Relaxed surfaces of Ti4PN2 (Cmcm)

Miller indices refer to the conventional cell with roughly a = 3.2 Å, b = 9.8 Å, c = 10.5 Å. A slab's termination, or an adsorbate's site, needn't be the most stable one. Unless it was free, the lattice is the bulk crystal's, which may come from another functional.

A (130) slab (20 N, 10 P and 40 Ti atoms), relaxed in r2SCAN:
70
Lattice="6.8923 0 0 0 10.4518 0 0 0 25.3562" pbc="T T F"
P 6.368 7.839 7.197
Ti 1.863 7.839 7.565
Ti 4.348 6.38 7.778
Ti 4.348 9.297 7.778
N 2.306 5.885 7.887
N 2.306 9.793 7.887
N 5.027 0.662 8.25
N 5.027 4.564 8.25
Ti 0.206 5.278 8.236
Ti 0.206 10.4 8.236
P 1.022 2.613 8.452
Ti 3.034 1.124 8.584
Ti 3.034 4.101 8.584
Ti 5.483 2.613 8.688
P 4.234 7.839 9.686
Ti 6.643 7.839 9.722
Ti 2.242 6.374 9.981
Ti 2.242 9.303 9.981
N 0.18 5.87 10.187
N 0.18 9.807 10.187
Ti 4.982 5.263 10.411
Ti 4.982 10.415 10.411
N 2.918 0.682 10.601
N 2.918 4.544 10.601
Ti 0.892 1.176 10.81
Ti 0.892 4.05 10.81
Ti 3.409 2.613 11.024
P 5.806 2.613 11.086
P 2.061 7.839 11.959
Ti 4.48 7.839 12.058
Ti 0.068 6.364 12.215
Ti 0.068 9.314 12.215
N 4.912 5.884 12.493
N 4.912 9.794 12.493
Ti 2.84 0 12.678
Ti 2.84 5.226 12.678
N 0.768 0.658 12.863
N 0.768 4.568 12.863
Ti 5.612 1.138 13.141
Ti 5.612 4.088 13.141
Ti 1.2 2.613 13.298
P 3.619 2.613 13.397
Ti 2.27 7.839 14.333
P 6.766 7.839 14.27
Ti 4.788 6.402 14.546
Ti 4.788 9.276 14.546
N 2.762 5.908 14.756
N 2.762 9.769 14.756
Ti 0.698 0.037 14.946
Ti 0.698 5.189 14.946
N 5.5 0.644 15.169
N 5.5 4.581 15.169
Ti 3.438 1.148 15.376
Ti 3.438 4.077 15.376
Ti 5.929 2.613 15.635
P 1.445 2.613 15.67
Ti 0.197 7.839 16.668
Ti 2.646 6.35 16.772
Ti 2.646 9.327 16.772
P 4.658 7.839 16.904
Ti 5.473 0.052 17.12
Ti 5.473 5.174 17.12
N 0.653 5.888 17.107
N 0.653 9.789 17.107
N 3.373 0.659 17.469
N 3.373 4.567 17.469
Ti 1.332 1.155 17.579
Ti 1.332 4.071 17.579
Ti 3.817 2.613 17.791
P 6.204 2.613 18.159

A (023) slab (32 N, 16 P and 64 Ti atoms), relaxed in r2SCAN:
112
Lattice="6.3428 0 0 1.5857 18.251 0 0 0 26.1243" pbc="T T F"
Ti 1.588 15.253 7.718
Ti 3.172 1.905 7.77
Ti 6.342 1.931 7.773
Ti 3.105 17.812 7.772
Ti 6.41 17.813 7.771
Ti 3.173 5.439 8.237
Ti 6.342 5.441 8.232
N 1.587 6.692 8.43
N 4.757 6.692 8.43
P 1.588 3.476 8.682
P 4.756 3.479 8.678
N 3.141 15.977 8.655
N 6.375 15.977 8.653
N 3.173 0.288 8.841
P 1.586 12.875 8.828
N 6.342 0.361 8.913
Ti 3.168 8.074 9.023
Ti 6.346 8.072 9.021
N 1.586 9.565 8.971
N 4.757 9.567 8.983
P 4.756 12.756 9.02
Ti 3.171 10.886 9.273
Ti 6.342 10.886 9.271
Ti 4.758 16.722 9.738
Ti 3.196 14.345 9.933
Ti 6.317 14.345 9.929
Ti 1.586 16.837 9.882
Ti 1.602 1.06 10.254
Ti 4.74 1.054 10.259
Ti 1.586 6.028 10.494
Ti 4.756 6.029 10.495
Ti 3.172 3.614 10.595
Ti 6.342 3.617 10.594
Ti 1.586 9.39 11.055
Ti 4.756 9.383 11.058
N 3.169 10.792 11.296
N 6.345 10.791 11.292
N 6.342 1.796 11.545
N 3.172 1.793 11.551
P 3.17 7.534 11.553
P 6.344 7.537 11.553
Ti 1.584 12.285 11.588
Ti 4.758 12.254 11.611
P 3.191 16.964 11.73
P 6.325 16.964 11.735
N 1.586 4.429 11.752
N 4.757 4.43 11.752
N 3.166 13.743 11.863
N 6.347 13.745 11.857
Ti 1.587 15.12 12.244
Ti 4.758 15.105 12.246
Ti 1.586 2.614 12.662
Ti 4.758 2.615 12.662
Ti 3.171 0.185 12.832
Ti 6.345 0.174 12.821
Ti 3.172 5.182 13.064
Ti 6.342 5.186 13.06
Ti 3.17 10.194 13.303
Ti 6.343 10.183 13.293
Ti 1.586 7.755 13.462
Ti 4.756 7.754 13.462
Ti 3.171 13.499 13.881
Ti 6.342 13.515 13.879
N 1.591 14.876 14.261
N 4.752 14.875 14.267
N 1.586 5.939 14.372
N 4.757 5.939 14.372
P 1.567 11.656 14.394
P 4.775 11.655 14.39
Ti 3.173 16.335 14.536
Ti 6.342 16.365 14.514
P 3.17 2.832 14.571
P 6.344 2.834 14.571
N 3.172 8.572 14.58
N 6.342 8.576 14.574
N 1.588 17.828 14.828
N 4.755 17.828 14.832
Ti 1.585 0.979 15.07
Ti 4.758 0.986 15.066
Ti 3.172 6.752 15.53
Ti 6.342 6.755 15.529
Ti 1.585 4.341 15.63
Ti 4.758 4.34 15.629
Ti 1.569 9.309 15.87
Ti 4.774 9.314 15.865
Ti 3.171 11.783 16.242
Ti 1.561 14.274 16.192
Ti 4.783 14.275 16.195
Ti 6.341 11.898 16.387
Ti 1.586 17.734 16.851
Ti 4.757 17.734 16.854
N 4.757 0.802 17.141
Ti 3.168 2.297 17.103
Ti 6.346 2.295 17.101
P 6.344 15.863 17.104
N 1.586 0.804 17.153
N 3.172 10.007 17.211
N 6.341 10.081 17.283
P 3.171 15.745 17.297
P 1.584 6.893 17.442
P 4.759 6.889 17.446
N 1.616 12.643 17.469
N 4.725 12.643 17.471
N 1.585 3.677 17.694
N 4.758 3.676 17.694
Ti 3.172 4.928 17.893
Ti 6.342 4.93 17.887
Ti 3.172 8.438 18.351
Ti 6.342 8.464 18.355
Ti 1.652 10.807 18.352
Ti 4.69 10.807 18.354
Ti 3.169 13.367 18.406

A (001) slab (8 N, 4 P and 16 Ti atoms), relaxed in r2SCAN with the first 14 atoms held:
28
Lattice="3.1714 0 0 1.5857 4.9873 0 0 0 34.1295" pbc="T T F"
P 3.171 1.07 12.576
Ti 3.171 4.229 12.576
Ti 1.586 2.315 14.05
N 3.171 3.629 14.534
Ti 0 0 15.189
N 1.586 1.358 15.843
Ti 3.171 2.672 16.328
Ti 1.586 0.758 17.802
P 1.586 3.918 17.802
Ti 3.171 2.672 19.276
N 1.586 1.358 19.76
Ti 0 0 20.415
N 3.171 3.629 21.069
Ti 1.586 2.315 21.554
P 1.586 3.963 7.409
Ti 1.586 0.752 7.506
Ti 3.171 2.733 8.799
N 1.586 1.366 9.336
Ti 3.171 0.013 9.994
N 3.171 3.636 10.619
Ti 1.586 2.307 11.114
P 3.171 1.049 23.018
Ti 3.171 4.213 23.042
Ti 1.586 2.311 24.486
N 3.171 3.588 25.021
Ti 3.171 0.004 25.568
N 1.586 1.307 26.351
Ti 3.171 2.54 26.716

A (136) slab (32 N, 16 P and 64 Ti atoms), relaxed in r2SCAN:
112
Lattice="6.8923 0 0 -0.6509 17.2867 0 0 0 25.7092" pbc="T T F"
P 1.516 6.756 7.43
Ti 4.88 10.22 7.501
N 4.193 2.269 7.555
N -0.101 10.703 7.723
Ti 0.503 4.627 7.926
Ti 6.1 7.661 7.967
Ti 4.244 0.508 8.223
Ti 1.858 11.227 8.185
P 3.769 15.416 8.296
Ti 2.451 2.587 8.38
N 4.097 11.777 8.383
Ti 6.115 15.147 8.431
N 0.377 2.796 8.637
Ti 2.73 8.414 8.706
Ti 6.078 12.273 8.748
N 2.326 0.592 8.804
Ti 5.263 2.951 9.019
P 5.434 5.541 8.982
N 4.809 8.886 8.991
Ti 3.009 5.539 9.061
P 1.229 13.524 9.106
Ti 1.67 15.982 9.535
Ti 0.378 0.925 9.56
Ti -0.082 9.614 9.612
Ti 3.681 13.411 9.626
N 2.001 10.02 9.783
N 5.12 1.034 9.969
Ti 0.575 6.64 10.048
Ti 4.037 10.518 10.073
N -0.409 16.047 10.123
N 2.637 7.1 10.335
Ti 0.894 3.749 10.505
P 3.326 3.663 10.546
Ti 3.113 1.184 10.66
Ti 4.725 7.667 10.732
Ti 4.42 16.291 10.795
Ti 6.302 14.097 10.965
P 6.094 11.646 11.076
Ti 1.59 11.669 11.054
N -0.1 8.217 11.218
Ti 1.954 8.714 11.398
N 2.308 16.474 11.382
Ti 5.317 4.803 11.508
N 4.244 14.229 11.476
Ti 5.565 1.937 11.824
N 0.442 5.272 11.757
P 1.094 1.786 11.909
Ti 0.27 16.581 11.947
Ti 2.523 5.788 12.087
Ti 2.229 14.508 12.302
Ti 4.089 12.326 12.359
Ti 6.34 9.742 12.515
P 3.924 9.831 12.454
N 4.583 6.38 12.551
Ti -0.257 6.873 12.778
N 0.126 14.661 12.811
Ti 3.097 2.946 12.931
N 2.063 12.444 12.898
Ti 3.392 0.076 13.194
N 5.149 3.438 13.159
P 5.158 17.274 13.255
Ti -0.04 12.597 13.407
Ti 4.992 14.779 13.35
Ti 0.317 4.031 13.622
P 1.746 8.032 13.8
Ti 1.919 10.525 13.762
Ti 4.167 7.881 13.885
N 2.397 4.547 13.952
Ti 4.415 5.015 14.201
N 4.837 12.876 14.233
Ti 0.886 1.105 14.311
N -0.119 10.631 14.327
N 2.94 1.602 14.491
P 2.987 15.459 14.633
Ti 2.779 13.009 14.745
Ti 0.599 15.436 14.656
Ti 4.661 10.814 14.914
Ti 5.007 2.151 14.977
Ti -0.273 8.635 15.049
Ti 1.945 6.069 15.204
P 6.406 6.155 15.163
N 0.203 2.718 15.374
N 2.598 11.058 15.586
Ti 5.044 16.587 15.637
Ti 2.265 3.178 15.661
N 4.612 8.784 15.74
N 0.188 17.085 15.926
Ti 2.922 0.204 16.097
Ti 2.461 8.894 16.149
Ti 5.4 13.695 16.083
Ti 0.519 11.123 16.174
Ti 6.723 4.28 16.648
P 0.96 13.581 16.603
N 4.923 0.933 16.719
P 4.298 4.278 16.727
Ti 4.469 6.867 16.69
N 0.514 9.226 16.905
Ti 0.11 1.405 17.003
Ti 3.003 14.833 16.961
N 2.463 7.023 17.072
Ti 0.389 7.231 17.329
Ti 2.966 11.958 17.278
N 4.984 15.328 17.326
P 5.312 11.689 17.414
Ti 5.488 9.31 17.487
Ti 0.331 15.878 17.524
Ti 3.632 2.158 17.742
Ti 2.337 5.191 17.784
N 2.29 16.402 17.986
N 5.539 7.549 18.154
Ti 4.202 16.885 18.209
P 1.323 3.062 18.279

A (133) slab (24 N, 12 P and 48 Ti atoms), relaxed in r2SCAN with the first 33 atoms held:
84
Lattice="6.8923 0 0 -0.3255 12.5155 0 0 0 26.6922" pbc="T T F"
Ti 4.158 4.365 11.099
Ti 4.703 7.466 11.141
Ti 5.249 10.567 11.183
P 0.774 10.504 11.279
N 2.626 7.897 11.676
Ti 2.77 11.894 11.849
N 4.815 12.43 11.914
Ti 0.325 0.577 12.099
Ti 6.637 5.5 12.055
Ti 0.581 8.169 12.143
N 2.403 1.239 12.284
Ti 4.448 1.776 12.35
N 4.592 5.772 12.522
P 6.444 3.165 12.92
Ti 1.969 3.102 13.016
Ti 2.514 6.204 13.057
Ti 3.06 9.305 13.099
P 5.477 9.242 13.195
N 0.437 6.635 13.593
Ti 0.581 10.631 13.765
N 2.626 11.168 13.831
Ti 4.448 4.238 13.971
Ti 4.703 11.83 14.016
Ti 5.284 6.907 14.06
N -0.112 12.492 14.2
Ti 2.259 0.513 14.266
N 2.403 4.51 14.438
P 4.255 1.903 14.836
Ti 6.672 1.84 14.932
Ti 0.325 4.941 14.974
Ti 0.871 8.043 15.016
P 3.289 7.98 15.111
N 5.14 5.372 15.509
P 5.549 0.669 7.344
Ti 3.164 0.741 7.521
N 2.588 2.468 8.03
Ti 0.574 1.883 8.115
Ti 3.832 7.985 8.32
Ti 4.658 3.079 8.431
Ti 4.946 10.695 8.408
N 6.742 3.72 8.452
Ti 1.872 4.217 8.615
P 3.941 5.57 8.813
N 1.988 8.319 8.809
Ti 6.312 5.538 9.227
Ti 0.526 11.836 9.272
P 2.935 11.779 9.34
Ti 0.056 8.725 9.381
N 4.756 9.12 9.716
Ti 5.244 0.622 9.921
N 0.409 1.141 10.021
Ti 1.965 6.728 10.065
Ti 2.511 1.839 10.225
Ti 2.747 9.464 10.259
N 4.594 2.5 10.394
Ti 6.655 3.016 10.477
N -0.123 7.014 10.566
P 1.749 4.422 11.011
Ti 5.27 9.369 15.63
N 0.43 9.91 15.711
Ti 2.247 2.939 15.798
Ti 2.526 10.556 15.884
Ti 3.085 5.646 16.071
N 4.619 11.236 16.095
Ti -0.239 11.773 16.205
N 0.244 3.272 16.424
Ti 4.998 3.574 16.726
P 2.051 0.683 16.772
Ti 4.512 0.577 16.92
Ti 5.596 6.821 16.886
N 3.031 4.057 17.35
P 1.082 6.823 17.296
Ti 3.145 8.17 17.505
N 5.173 8.663 17.645
Ti 0.371 9.314 17.675
Ti 1.123 4.368 17.874
Ti 0.058 1.792 17.997
Ti 4.441 10.493 17.99
N 5.004 2.094 18.135
N 2.436 9.933 18.063
Ti 2.987 2.392 18.418
Ti 1.839 11.681 18.572
P 6.367 11.651 18.793
N 1.199 2.935 19.088

A (023) slab (16 N, 8 P and 32 Ti atoms), relaxed in r2SCAN with the first 23 atoms held:
56
Lattice="3.1714 0 0 1.5857 18.251 0 0 0 25.8446" pbc="T T F"
Ti 1.586 9.423 11.037
N 3.171 10.777 11.393
N 3.171 1.834 11.521
P 3.171 7.558 11.533
Ti 1.586 12.266 11.634
N 1.586 4.446 11.748
P 3.171 16.973 11.735
N 3.171 13.754 11.875
Ti 1.586 15.109 12.231
Ti 1.586 2.634 12.67
Ti 3.171 0.221 12.782
Ti 3.171 5.184 13.062
Ti 3.171 10.147 13.342
Ti 1.586 7.734 13.454
Ti 3.171 13.511 13.893
N 1.586 14.866 14.249
N 1.586 5.923 14.377
P 1.586 11.646 14.389
Ti 3.171 16.354 14.49
P 3.171 2.811 14.592
N 3.171 8.534 14.604
N 1.586 17.842 14.731
Ti 1.586 0.946 15.087
Ti 1.586 15.216 7.615
Ti 3.172 1.939 7.744
Ti 3.171 17.778 7.718
Ti 3.172 5.468 8.224
N 1.586 6.724 8.419
P 1.586 3.492 8.68
N 3.171 15.945 8.659
N 3.171 0.341 8.847
P 1.586 12.878 8.875
Ti 3.172 8.11 9.005
N 1.586 9.617 8.975
Ti 3.171 10.929 9.304
Ti 1.586 16.802 9.804
Ti 3.171 14.343 9.963
Ti 1.586 1.115 10.203
Ti 1.586 6.049 10.482
Ti 3.171 3.646 10.589
Ti 3.171 6.73 15.536
Ti 1.586 4.324 15.638
Ti 1.586 9.286 15.888
Ti 1.586 14.259 16.243
Ti 3.171 11.867 16.322
Ti 1.586 17.731 16.813
N 1.586 0.812 17.147
Ti 3.171 2.296 17.116
P 3.171 15.862 17.086
N 3.171 10.065 17.244
P 1.586 6.909 17.446
N 1.586 12.552 17.352
N 1.586 3.684 17.704
Ti 3.171 4.938 17.902
Ti 1.585 10.833 18.305
Ti 3.171 8.471 18.358

A (012) slab (20 N, 10 P and 40 Ti atoms), relaxed in r2SCAN with the first 28 atoms held:
70
Lattice="3.1714 0 0 0 22.5214 0 0 0 26.9766" pbc="T T F"
N 0 2.892 11.227
P 1.586 22.354 11.835
Ti 0 11.369 11.979
Ti 0 14.775 12.1
Ti 1.586 3.831 12.266
Ti 0 6.41 12.331
N 1.586 16.164 12.281
Ti 0 17.671 12.331
Ti 1.586 8.989 12.397
N 1.586 19.178 12.382
Ti 0 20.567 12.563
Ti 0 1.452 12.683
P 1.586 12.988 12.828
N 0 9.929 13.435
N 1.586 7.31 13.541
P 0 4.25 14.149
Ti 1.586 15.786 14.294
Ti 1.586 19.193 14.414
Ti 0 8.249 14.58
Ti 1.586 10.828 14.646
N 0 20.582 14.595
Ti 1.586 22.089 14.646
N 0 1.074 14.696
Ti 0 13.407 14.711
Ti 1.586 2.463 14.877
Ti 1.586 5.869 14.998
P 0 17.406 15.142
N 1.586 14.346 15.75
Ti 0 2.49 7.5
Ti 0 6.066 7.49
N 1.586 7.342 7.529
N 1.586 10.304 7.735
Ti 1.586 0.149 7.846
Ti 0 8.768 7.94
Ti 0 11.558 7.974
P 1.586 4.167 8.194
N 0 1.044 8.8
N 1.586 21.084 9.008
Ti 1.586 6.922 9.656
P 0 17.842 9.688
Ti 1.586 10.306 9.846
N 0 11.705 9.937
Ti 0 21.894 9.943
N 0 14.656 10.019
Ti 1.586 1.98 10.054
Ti 0 4.561 10.073
Ti 1.586 13.221 10.14
Ti 1.586 16.029 10.193
Ti 1.586 19.532 10.324
P 0 8.523 10.54
N 1.586 5.503 11.12
N 0 11.721 15.835
P 1.586 8.677 16.497
Ti 0 20.251 16.568
Ti 0 4.03 16.726
Ti 0 1.195 16.789
N 1.586 2.539 16.948
Ti 1.586 12.663 16.919
Ti 0 15.257 16.945
Ti 1.586 17.832 17.026
N 1.586 5.485 17.13
Ti 0 6.76 17.155
Ti 0 10.344 17.217
P 1.586 21.84 17.464
N 0 18.827 18.057
N 1.586 16.177 18.188
P 0 13.077 18.719
Ti 1.586 19.674 19.011
Ti 0 17.129 19.217
Ti 1.586 14.717 19.454

A (025) slab (24 N, 12 P and 48 Ti atoms), relaxed in r2SCAN with the first 33 atoms held:
84
Lattice="3.1714 0 0 1.5857 27.0383 0 0 0 28.085" pbc="T T F"
Ti 3.171 1.114 12.093
P 3.171 5.136 12.18
Ti 3.171 25.578 12.248
P 1.586 18.981 12.317
Ti 1.586 23.003 12.404
N 1.586 2.139 13.047
Ti 3.171 20.668 13.024
N 1.586 15.864 13.134
Ti 3.171 11.453 13.23
Ti 3.171 14.358 13.212
Ti 3.171 17.263 13.195
N 1.586 12.853 13.291
Ti 3.171 8.049 13.401
N 1.586 26.577 13.377
Ti 1.586 5.714 14.021
P 1.586 9.735 14.108
Ti 3.171 3.139 14.176
P 3.171 23.581 14.245
Ti 1.586 0.564 14.332
N 3.171 6.739 14.975
Ti 1.586 25.267 14.951
Ti 1.586 18.958 15.14
N 3.171 20.464 15.061
Ti 1.586 21.863 15.123
Ti 1.586 16.053 15.157
N 3.171 17.452 15.219
N 1.586 4.139 15.305
Ti 1.586 12.649 15.329
Ti 3.171 10.314 15.949
P 3.171 14.335 16.036
Ti 1.586 7.739 16.104
P 3.171 1.142 16.173
Ti 3.171 5.163 16.26
N 3.171 2.038 7.339
N 1.586 26.109 7.389
Ti 1.586 3.312 7.468
Ti 3.171 24.834 7.455
Ti 1.586 0.529 7.677
Ti 3.171 21.27 7.779
Ti 1.586 18.966 8.319
P 1.586 23.002 8.317
N 1.586 6.66 9.23
N 3.171 19.937 9.194
Ti 3.171 2.243 9.443
N 1.586 3.643 9.418
Ti 3.171 5.158 9.449
Ti 3.171 7.94 9.367
Ti 1.586 25.869 9.542
N 1.586 17.48 9.609
Ti 3.171 23.547 10.16
P 1.586 0.51 10.276
Ti 1.586 20.971 10.367
Ti 3.171 18.366 10.471
P 3.171 14.309 10.565
Ti 1.586 16.046 11.053
N 1.586 24.576 11.119
N 3.171 11.166 11.167
Ti 1.586 12.547 11.223
Ti 1.586 6.847 11.337
N 3.171 8.228 11.33
Ti 1.586 9.744 11.392
Ti 1.586 3.462 11.479
N 3.171 21.984 11.462
Ti 1.586 2.856 16.771
Ti 3.171 23.584 16.831
N 1.586 11.349 16.906
Ti 3.171 26.338 17.026
Ti 3.171 20.766 17.136
N 1.586 25.069 17.111
N 3.171 8.737 17.202
Ti 3.171 17.299 17.212
N 1.586 22.118 17.18
Ti 1.586 14.93 17.875
P 1.586 5.77 18.039
Ti 3.171 12.36 18.022
P 1.586 18.957 17.97
Ti 1.586 9.78 18.22
Ti 3.171 7.451 18.646
N 3.171 16.011 18.817
N 1.586 13.386 19.176
Ti 1.586 16.937 19.697
P 3.171 10.359 19.973
Ti 3.171 14.424 20.121
Ti 1.586 12.046 20.568

A (045) slab (28 N, 14 P and 56 Ti atoms), relaxed in r2SCAN with the first 41 atoms held:
98
Lattice="3.1714 0 0 1.5857 32.5391 0 0 0 26.9444" pbc="T T F"
P 3.171 1.788 11.255
N 1.586 4.907 11.314
Ti 3.171 12.509 11.498
Ti 1.586 22.467 11.542
Ti 3.171 32.426 11.585
N 3.171 7.489 11.769
P 1.586 10.607 11.828
N 1.586 13.827 11.972
Ti 3.171 24.973 12.156
Ti 3.171 15.288 12.343
Ti 1.586 27.387 12.256
Ti 1.586 3.19 12.429
Ti 3.171 5.603 12.529
N 1.586 16.75 12.713
P 1.586 19.969 12.857
N 3.171 23.088 12.916
Ti 1.586 8.109 13.143
Ti 1.586 30.689 13.1
Ti 3.171 18.068 13.187
N 1.586 25.669 13.371
P 3.171 28.788 13.43
N 3.171 32.007 13.574
Ti 3.171 10.615 13.758
Ti 3.171 0.93 13.944
Ti 1.586 13.028 13.858
Ti 3.171 21.37 14.031
Ti 1.586 23.784 14.131
N 1.586 2.391 14.315
P 1.586 5.611 14.459
N 3.171 8.729 14.518
Ti 1.586 16.331 14.702
Ti 3.171 26.29 14.745
Ti 3.171 3.709 14.789
N 1.586 11.311 14.973
P 3.171 14.429 15.032
N 3.171 17.649 15.176
Ti 1.586 28.795 15.36
Ti 1.586 19.11 15.546
Ti 3.171 31.209 15.46
Ti 3.171 7.012 15.633
Ti 1.586 9.425 15.733
Ti 3.171 2.916 7.446
Ti 1.586 5.272 7.608
N 3.171 1.073 8.208
Ti 1.586 8.808 8.358
N 1.586 3.584 8.564
P 3.171 6.794 8.608
Ti 3.171 18.581 8.595
N 3.171 10.046 8.658
Ti 1.586 21.121 8.925
Ti 3.171 23.529 9.178
Ti 1.586 31.899 9.218
Ti 1.586 1.688 9.299
Ti 1.586 11.378 9.359
N 3.171 12.882 9.461
P 3.171 16.141 9.643
N 1.586 19.213 9.701
Ti 1.586 14.161 9.904
Ti 3.171 27.014 9.942
Ti 3.171 4.236 9.979
N 3.171 21.833 10.121
P 1.586 25.009 10.235
N 1.586 28.248 10.246
Ti 1.586 6.788 10.541
Ti 3.171 9.197 10.654
Ti 1.586 17.503 10.859
Ti 3.171 19.966 10.92
Ti 3.171 29.585 10.871
N 1.586 31.119 11.065
N 3.171 20.584 15.978
P 3.171 23.819 16.029
N 1.586 26.908 16.097
Ti 3.171 11.96 16.307
Ti 1.586 2.039 16.382
Ti 1.586 21.949 16.356
N 3.171 29.514 16.614
P 3.171 0.056 16.677
N 3.171 3.323 16.823
Ti 1.586 4.828 16.928
Ti 1.586 14.491 16.979
Ti 3.171 16.885 17.119
Ti 1.586 25.212 17.179
Ti 3.171 27.602 17.332
N 3.171 6.159 17.629
P 3.171 9.408 17.665
N 1.586 12.608 17.73
Ti 1.586 30.048 17.771
Ti 1.586 7.399 17.929
Ti 3.171 20.337 18
N 3.171 15.08 18.065
P 1.586 18.432 18.091
N 1.586 21.654 18.417
Ti 3.171 23.15 18.508
Ti 1.586 10.911 18.683
Ti 3.171 13.275 18.854
N 1.586 24.546 19.194
P 1.586 27.874 19.233
Ti 3.171 25.816 19.455

A (132) slab (20 N, 10 P and 40 Ti atoms), relaxed in r2SCAN:
70
Lattice="6.8923 0 0 -2.5144 11.4151 0 0 0 24.8452" pbc="T T F"
Ti 1.684 7.693 7.569
P 3.321 0.478 7.692
Ti 0.965 0.472 7.897
N -0.19 8.192 7.89
N 0.358 2.266 8.121
P 1.698 5.367 8.229
Ti 5.248 1.732 8.293
N 4.51 3.589 8.319
Ti 2.432 2.935 8.383
Ti -0.367 4.087 8.359
Ti 4.659 8.591 8.46
N 2.522 9.061 8.652
Ti 4.065 5.525 8.75
Ti 0.523 9.568 9.102
Ti -0.211 6.8 9.364
Ti 3.008 10.745 9.714
N 4.569 7.174 9.866
P -1.485 10.673 9.905
Ti 3.04 0.783 10.27
N 5.095 1.315 10.279
Ti 0.291 2.052 10.374
N 2.379 2.721 10.428
Ti 4.426 3.244 10.438
Ti 2.484 7.806 10.429
P -0.46 4.686 10.69
Ti 1.935 4.711 10.735
N 0.406 8.225 10.772
Ti -1.602 8.573 11.206
Ti 4.434 5.931 11.56
N 2.393 6.298 11.944
P 3.261 9.813 11.981
Ti 0.861 9.861 11.953
N 2.946 0.409 12.34
Ti 5.029 1.094 12.423
Ti 0.325 6.802 12.423
Ti -1.62 11.263 12.372
N 0.219 1.779 12.505
Ti 2.271 2.34 12.473
Ti -0.21 3.743 12.892
P 4.282 3.79 12.864
N 5.15 7.305 12.901
Ti 3.109 7.673 13.285
Ti 2.253 5.031 13.639
N 0.245 5.378 14.074
Ti -1.284 8.892 14.11
P 1.111 8.918 14.155
Ti 5.059 5.797 14.417
Ti 3.117 10.36 14.407
N -1.728 10.882 14.417
Ti 2.874 0.136 14.471
N 4.963 0.873 14.566
Ti 0.125 1.405 14.575
P 2.136 2.93 14.94
N 2.974 6.429 14.979
Ti 4.535 2.858 15.131
Ti 0.861 6.803 15.481
Ti 0.128 4.035 15.743
Ti 3.478 8.078 16.095
N 5.021 4.542 16.193
Ti 2.884 5.012 16.385
Ti 1.018 9.516 16.486
N 3.034 10.015 16.526
Ti -1.781 10.668 16.462
Ti 4.81 0.456 16.552
P -1.047 8.236 16.616
N 0.293 11.337 16.725
Ti 2.2 1.717 16.949
N 0.841 5.411 16.955
P -0.156 1.71 17.153
Ti -1.034 5.91 17.276

A (012) slab (20 N, 10 P and 40 Ti atoms), relaxed in r2SCAN:
70
Lattice="3.1714 0 0 0 22.5214 0 0 0 26.1667" pbc="T T F"
N 0 2.942 7.584
P 1.586 22.158 8.035
Ti 1.586 3.788 8.217
Ti 0 11.351 8.238
Ti 0 14.83 8.243
N 1.586 16.088 8.284
Ti 1.586 9.008 8.547
N 1.586 18.99 8.476
Ti 0 20.346 8.583
Ti 0 1.351 8.651
Ti 0 17.533 8.704
Ti 0 6.399 8.786
P 1.586 12.974 9.016
N 0 9.92 9.564
N 1.586 7.326 9.721
P 0 4.316 10.276
Ti 1.586 15.717 10.413
Ti 1.586 19.126 10.555
N 0 20.545 10.603
N 0 1.062 10.683
Ti 1.586 22.056 10.682
Ti 0 8.297 10.766
Ti 1.586 10.854 10.796
Ti 1.586 2.46 10.882
Ti 0 13.372 10.866
Ti 1.586 5.906 11.24
P 0 17.349 11.275
N 1.586 14.329 11.902
N 0 11.685 12.032
Ti 0 1.095 12.726
P 1.586 8.617 12.664
Ti 0 20.248 12.668
N 1.586 2.503 12.921
Ti 1.586 12.644 13.033
Ti 0 3.985 13.083
Ti 0 15.246 13.083
Ti 1.586 17.848 13.134
N 1.586 5.467 13.245
Ti 0 6.875 13.441
Ti 0 10.244 13.498
P 1.586 21.875 13.503
N 0 18.806 14.134
N 1.586 16.163 14.265
Ti 1.586 2.064 14.927
P 0 13.143 14.892
Ti 1.586 5.51 15.284
Ti 0 17.12 15.301
Ti 1.586 19.637 15.371
Ti 0 22.195 15.401
N 0 6.908 15.484
Ti 1.586 8.435 15.485
N 0 9.946 15.564
Ti 1.586 11.365 15.611
Ti 1.586 14.775 15.753
P 0 3.653 15.891
N 1.586 0.644 16.446
N 0 20.571 16.603
P 1.586 17.517 17.151
Ti 0 1.57 17.381
Ti 0 6.619 17.516
Ti 0 12.958 17.463
Ti 0 10.145 17.584
Ti 1.586 21.483 17.62
N 1.586 11.501 17.691
Ti 1.586 4.182 17.95
N 1.586 14.403 17.883
Ti 0 15.662 17.924
Ti 0 19.14 17.929
P 1.586 8.333 18.132
N 0 5.028 18.583
